Relaxed surfaces of Os2Ni27O30 (P-1)

Miller indices refer to the conventional cell with roughly a = 8.4 Å, b = 6.6 Å, c = 10.7 Å, alpha = 100.7°, beta = 90.0°, gamma = 71.6°. A slab's termination, or an adsorbate's site, needn't be the most stable one. Unless it was free, the lattice is the bulk crystal's, which may come from another functional.

A (001) slab with CO added as an adsorbate (1 C, 27 Ni, 31 O and 2 Os atoms, net moment 2 μB), relaxed in r2SCAN+U with the first 24 atoms held:
61
Lattice="6.6188 0 0 2.7057 7.9882 0 0 0 23.0245" pbc="T T F"
Os 6.615 0.009 5.929
O 4.642 0.67 6.079
Ni 2.671 1.362 6.145
O 7.284 1.996 6.096
Ni 5.304 2.707 6.144
O 3.326 3.334 6.089
Ni 1.357 4.003 6.128
O 6.001 4.67 6.089
Ni 4.026 5.305 6.146
O 2.039 6.009 6.086
Ni 6.655 6.642 6.142
O 4.681 7.332 6.112
O 0.009 0.007 7.943
O 2.649 1.337 8.15
O 7.969 4.001 8.135
O 6.68 6.666 8.148
Ni 4.663 0.665 8.239
Ni 7.287 1.981 8.233
O 5.309 2.663 8.155
Ni 3.328 3.333 8.204
Ni 5.999 4.669 8.205
O 4.012 5.33 8.157
Ni 2.047 6.023 8.232
Ni 4.673 7.339 8.242
O 4.518 0.723 10.258
Ni 2.591 1.306 10.26
O 7.324 2.113 10.264
Ni 5.323 2.619 10.262
O 3.355 3.343 10.262
Ni 7.969 3.998 10.265
O 5.964 4.653 10.261
Ni 3.996 5.377 10.263
O 1.995 5.884 10.261
Ni 6.729 6.69 10.266
O 4.803 7.273 10.262
Ni 4.666 0.649 12.278
Ni 7.269 1.955 12.287
Ni 3.318 3.329 12.318
Ni 5.989 4.662 12.318
Ni 8.655 6.036 12.288
Ni 4.639 7.339 12.278
O 2.657 1.336 12.381
O 5.307 2.667 12.37
O 7.966 3.998 12.403
O 4.007 5.327 12.37
O 6.657 6.658 12.38
O 6.61 0.002 12.593
O 4.654 0.642 14.415
Ni 2.669 1.361 14.379
O 7.275 1.954 14.421
Ni 5.288 2.695 14.378
O 3.313 3.331 14.438
Ni 7.958 3.994 14.405
O 5.989 4.658 14.437
Ni 4.009 5.291 14.378
O 8.646 6.035 14.422
Ni 6.631 6.626 14.378
O 4.649 7.347 14.414
Os 6.609 0.001 14.701
C 6.608 0 16.534
O 9.313 7.987 17.696

A (001) slab with H2O added as an adsorbate (2 H, 27 Ni, 31 O and 2 Os atoms, net moment 2 μB), relaxed in r2SCAN+U with the first 24 atoms held:
62
Lattice="6.6188 0 0 2.7057 7.9882 0 0 0 23.0245" pbc="T T F"
Os 6.615 0.009 5.929
O 4.642 0.67 6.079
Ni 2.671 1.362 6.145
O 7.284 1.996 6.096
Ni 5.304 2.707 6.144
O 3.326 3.334 6.089
Ni 1.357 4.003 6.128
O 6.001 4.67 6.089
Ni 4.026 5.305 6.146
O 2.039 6.009 6.086
Ni 6.655 6.642 6.142
O 4.681 7.332 6.112
O 0.009 0.007 7.943
O 2.649 1.337 8.15
O 7.969 4.001 8.135
O 6.68 6.666 8.148
Ni 4.663 0.665 8.239
Ni 7.287 1.981 8.233
O 5.309 2.663 8.155
Ni 3.328 3.333 8.204
Ni 5.999 4.669 8.205
O 4.012 5.33 8.157
Ni 2.047 6.023 8.232
Ni 4.673 7.339 8.242
O 4.518 0.725 10.264
Ni 2.589 1.308 10.262
O 7.321 2.11 10.268
Ni 5.322 2.621 10.264
O 3.356 3.341 10.263
Ni 7.967 3.997 10.263
O 5.962 4.653 10.263
Ni 3.995 5.379 10.261
O 1.994 5.884 10.257
Ni 6.732 6.692 10.264
O 4.805 7.276 10.26
Ni 4.658 0.656 12.284
Ni 7.268 1.965 12.294
Ni 3.314 3.334 12.322
Ni 5.986 4.671 12.321
Ni 8.652 6.024 12.285
Ni 4.652 7.336 12.278
O 2.643 1.346 12.385
O 5.31 2.652 12.378
O 7.954 3.989 12.39
O 4.008 5.326 12.358
O 6.672 6.68 12.376
O 2.705 7.971 12.566
Ni 2.646 1.37 14.386
Ni 5.268 2.736 14.388
O 3.302 3.352 14.441
Ni 7.95 4.022 14.394
O 5.975 4.687 14.435
Ni 3.992 5.33 14.369
O 8.632 6.023 14.415
Ni 6.632 6.653 14.38
O 4.667 7.347 14.41
O 7.257 2.024 14.542
Os 6.589 0.04 14.595
O 4.615 0.707 14.55
O 6.387 0.445 16.746
H 5.432 0.626 16.785
H 6.809 1.32 16.788

A (001) slab with H2O added as an adsorbate (2 H, 27 Ni, 31 O and 2 Os atoms, net moment 2 μB), relaxed in r2SCAN+U with the first 24 atoms held:
62
Lattice="6.6188 0 0 2.7057 7.9882 0 0 0 23.0245" pbc="T T F"
Os 6.615 0.009 5.929
O 4.642 0.67 6.079
Ni 2.671 1.362 6.145
O 7.284 1.996 6.096
Ni 5.304 2.707 6.144
O 3.326 3.334 6.089
Ni 1.357 4.003 6.128
O 6.001 4.67 6.089
Ni 4.026 5.305 6.146
O 2.039 6.009 6.086
Ni 6.655 6.642 6.142
O 4.681 7.332 6.112
O 0.009 0.007 7.943
O 2.649 1.337 8.15
O 7.969 4.001 8.135
O 6.68 6.666 8.148
Ni 4.663 0.665 8.239
Ni 7.287 1.981 8.233
O 5.309 2.663 8.155
Ni 3.328 3.333 8.204
Ni 5.999 4.669 8.205
O 4.012 5.33 8.157
Ni 2.047 6.023 8.232
Ni 4.673 7.339 8.242
O 4.516 0.721 10.259
Ni 2.59 1.307 10.258
O 7.324 2.11 10.262
Ni 5.325 2.619 10.262
O 3.358 3.343 10.262
Ni 7.97 3.998 10.261
O 5.964 4.656 10.262
Ni 3.996 5.377 10.263
O 1.996 5.886 10.262
Ni 6.73 6.689 10.274
O 4.802 7.274 10.268
Ni 4.641 0.653 12.282
Ni 7.275 1.972 12.285
Ni 3.328 3.329 12.316
Ni 5.995 4.666 12.326
Ni 8.646 6.016 12.294
Ni 4.655 7.331 12.281
O 2.642 1.332 12.376
O 5.316 2.669 12.361
O 1.357 3.992 12.386
O 4.014 5.335 12.367
O 6.651 6.653 12.411
O 6.578 -0.001 12.562
O 4.678 0.682 14.396
Ni 2.704 1.365 14.379
O 0.697 1.979 14.444
Ni 5.316 2.686 14.376
O 3.332 3.328 14.437
Ni 1.359 3.99 14.384
O 5.999 4.632 14.449
Ni 4.03 5.282 14.376
O 2.076 5.996 14.416
Ni 6.659 6.636 14.458
O 4.657 7.364 14.458
Os 0.044 0.007 14.593
H 7.669 7.297 16.511
O 6.835 6.783 16.566
H 7.107 5.906 16.859

A (001) slab with H2O added as an adsorbate (2 H, 27 Ni, 31 O and 2 Os atoms, net moment 2 μB), relaxed in r2SCAN+U with the first 24 atoms held:
62
Lattice="6.6188 0 0 2.7057 7.9882 0 0 0 23.0245" pbc="T T F"
Os 6.615 0.009 5.929
O 4.642 0.67 6.079
Ni 2.671 1.362 6.145
O 7.284 1.996 6.096
Ni 5.304 2.707 6.144
O 3.326 3.334 6.089
Ni 1.357 4.003 6.128
O 6.001 4.67 6.089
Ni 4.026 5.305 6.146
O 2.039 6.009 6.086
Ni 6.655 6.642 6.142
O 4.681 7.332 6.112
O 0.009 0.007 7.943
O 2.649 1.337 8.15
O 7.969 4.001 8.135
O 6.68 6.666 8.148
Ni 4.663 0.665 8.239
Ni 7.287 1.981 8.233
O 5.309 2.663 8.155
Ni 3.328 3.333 8.204
Ni 5.999 4.669 8.205
O 4.012 5.33 8.157
Ni 2.047 6.023 8.232
Ni 4.673 7.339 8.242
O 4.514 0.725 10.244
Ni 2.593 1.306 10.268
O 7.326 2.112 10.266
Ni 5.324 2.623 10.259
O 3.355 3.337 10.266
Ni 7.972 3.998 10.266
O 5.964 4.655 10.264
Ni 3.99 5.379 10.265
O 8.61 5.885 10.261
Ni 6.725 6.687 10.266
O 4.807 7.274 10.262
Ni 4.722 0.634 12.228
Ni 0.67 1.964 12.287
Ni 3.326 3.315 12.336
Ni 5.98 4.669 12.313
Ni 8.643 6.026 12.294
Ni 4.64 7.342 12.283
O 2.706 1.322 12.413
O 5.314 2.641 12.372
O 7.96 3.997 12.393
O 3.994 5.318 12.36
O 6.668 6.688 12.403
O 9.314 7.986 12.527
Ni 2.566 1.361 14.424
O 7.256 2.009 14.413
Ni 5.349 2.74 14.377
O 3.322 3.323 14.447
Ni 7.955 4.014 14.394
O 5.958 4.666 14.415
Ni 3.944 5.324 14.373
O 8.581 6.048 14.439
Ni 6.536 6.574 14.421
O 4.541 7.351 14.376
Os 6.462 0.052 14.604
O 4.344 0.484 15.052
H 4.482 0.481 16.02
O 6.296 0.135 16.567
H 3.166 7.867 17.061

A (001) slab (27 Ni, 30 O and 2 Os atoms, net moment 2 μB), relaxed in r2SCAN+U with the first 24 atoms held:
59
Lattice="6.6188 0 0 2.7057 7.9882 0 0 0 23.0245" pbc="T T F"
Os 6.615 0.009 5.929
O 4.642 0.67 6.079
Ni 2.671 1.362 6.145
O 7.284 1.996 6.096
Ni 5.304 2.707 6.144
O 3.326 3.334 6.089
Ni 1.357 4.003 6.128
O 6.001 4.67 6.089
Ni 4.026 5.305 6.146
O 2.039 6.009 6.086
Ni 6.655 6.642 6.142
O 4.681 7.332 6.112
O 0.009 0.007 7.943
O 2.649 1.337 8.15
O 7.969 4.001 8.135
O 6.68 6.666 8.148
Ni 4.663 0.665 8.239
Ni 7.287 1.981 8.233
O 5.309 2.663 8.155
Ni 3.328 3.333 8.204
Ni 5.999 4.669 8.205
O 4.012 5.33 8.157
Ni 2.047 6.023 8.232
Ni 4.673 7.339 8.242
O 4.519 0.722 10.261
Ni 2.59 1.307 10.26
O 7.321 2.112 10.263
Ni 5.322 2.618 10.262
O 3.354 3.342 10.262
Ni 7.969 3.999 10.262
O 5.964 4.654 10.262
Ni 3.995 5.378 10.262
O 1.998 5.886 10.261
Ni 6.73 6.689 10.264
O 4.803 7.273 10.263
Ni 4.648 0.655 12.284
Ni 7.274 1.975 12.29
Ni 3.317 3.328 12.32
Ni 5.985 4.66 12.32
Ni 8.649 6.018 12.292
Ni 4.658 7.332 12.282
O 2.647 1.334 12.375
O 5.305 2.66 12.368
O 7.965 4 12.391
O 4.003 5.331 12.368
O 6.672 6.659 12.375
O 6.619 0.004 12.579
O 4.62 0.653 14.436
Ni 2.651 1.354 14.379
O 7.279 1.979 14.423
Ni 5.282 2.687 14.38
O 3.311 3.331 14.436
Ni 7.95 3.99 14.396
O 5.976 4.653 14.434
Ni 3.997 5.296 14.38
O 8.624 6.008 14.442
Ni 6.623 6.624 14.379
O 4.663 7.33 14.418
Os 9.297 7.984 14.593
